Relaxed structures from a DFT study of atomic Cl adsorbed on bare GaAs(110)

They can include metastable forms and reference structures, such as a clean host or a free molecule. Learned potentials proposed many of the starting structures, and made any amorphous part.

A slab (As30ClGa30, net moment 1 μB), relaxed in r2SCAN+rVV10 with the first 24 atoms held:
61
Lattice="11.9803 0 0 0 11.2952 0 0 0 25" pbc="T T F"
As 1.997 1.584 5
As 5.99 1.583 5.001
As 9.984 1.584 5
As 1.997 7.231 5
As 5.99 7.231 5
As 9.984 7.231 5
Ga 0 0.397 5.671
Ga 3.993 0.396 5.671
Ga 7.987 0.396 5.671
Ga 0 6.044 5.671
Ga 3.993 6.044 5.671
Ga 7.987 6.044 5.671
Ga 1.996 2.787 7.159
Ga 5.99 2.787 7.159
Ga 9.984 2.787 7.159
As 0 4.211 7.239
As 3.993 4.21 7.239
As 7.987 4.21 7.239
Ga 1.997 8.434 7.158
Ga 5.99 8.434 7.159
Ga 9.984 8.434 7.158
As 0 9.858 7.238
As 3.994 9.858 7.238
As 7.987 9.858 7.238
As 2.002 1.407 9.202
As 5.991 1.429 9.228
As 9.979 1.422 9.228
Ga 3.999 5.649 9.236
Ga 7.985 5.638 9.235
Ga 0.001 5.653 9.233
As 2.001 7.089 9.241
As 5.994 7.085 9.234
As 9.977 7.077 9.225
Ga 4.009 11.282 9.247
Ga 7.98 11.282 9.242
Ga 11.973 11.289 9.229
Ga 2.012 2.828 11.215
As 4.017 4.216 11.233
As 7.981 4.192 11.215
As 11.976 4.206 11.22
As 11.972 9.823 11.202
As 3.994 9.897 11.246
As 7.974 9.864 11.249
Ga 5.991 2.748 11.316
Ga 9.982 2.783 11.289
Ga 2.03 8.436 11.332
Ga 5.971 8.431 11.319
Ga 9.958 8.417 11.302
Ga 11.846 0.339 12.779
Ga 7.972 0.405 12.827
Ga 0.007 6.047 12.781
Ga 7.984 6.028 12.777
Ga 3.998 6.058 12.806
As 2.044 1.304 13.118
Ga 4.223 0.038 13.239
As 6.027 1.635 13.492
As 9.963 1.613 13.483
As 1.99 7.228 13.483
As 6.007 7.224 13.473
As 9.98 7.215 13.454
Cl 4.053 10.06 15.003

A slab (As30ClGa30, net moment 1 μB), relaxed in r2SCAN+rVV10 with the first 24 atoms held:
61
Lattice="11.9803 0 0 0 11.2952 0 0 0 25" pbc="T T F"
As 1.997 1.584 5
As 5.99 1.583 5.001
As 9.984 1.584 5
As 1.997 7.231 5
As 5.99 7.231 5
As 9.984 7.231 5
Ga 0 0.397 5.671
Ga 3.993 0.396 5.671
Ga 7.987 0.396 5.671
Ga 0 6.044 5.671
Ga 3.993 6.044 5.671
Ga 7.987 6.044 5.671
Ga 1.996 2.787 7.159
Ga 5.99 2.787 7.159
Ga 9.984 2.787 7.159
As 0 4.211 7.239
As 3.993 4.21 7.239
As 7.987 4.21 7.239
Ga 1.997 8.434 7.158
Ga 5.99 8.434 7.159
Ga 9.984 8.434 7.158
As 0 9.858 7.238
As 3.994 9.858 7.238
As 7.987 9.858 7.238
As 2.002 1.392 9.184
As 5.992 1.426 9.233
As 9.976 1.432 9.238
Ga 4.003 5.648 9.239
Ga 7.986 5.639 9.239
Ga 11.979 5.657 9.233
As 2.002 7.087 9.241
As 5.996 7.086 9.236
As 9.976 7.082 9.23
Ga 7.982 11.282 9.245
Ga 11.962 11.29 9.225
Ga 4.015 11.273 9.252
Ga 2.007 2.838 11.144
As 4.018 4.204 11.238
As 7.968 4.201 11.232
As 11.977 4.218 11.229
As 11.977 9.835 11.207
Ga 5.986 2.724 11.332
Ga 9.978 2.799 11.301
Ga 2.042 8.444 11.32
Ga 5.956 8.448 11.306
Ga 9.961 8.426 11.305
As 3.992 9.921 11.278
As 7.974 9.871 11.258
Ga 11.807 0.341 12.781
Ga 7.985 0.419 12.835
Ga 0.012 6.046 12.806
Ga 3.989 6.038 12.813
Ga 7.98 6.044 12.791
As 2.067 1.278 13.07
Ga 4.262 11.244 13.376
As 6.048 1.641 13.531
As 9.963 1.639 13.509
As 2 7.241 13.475
As 5.987 7.236 13.464
As 9.983 7.225 13.463
Cl 1.85 2.808 14.656
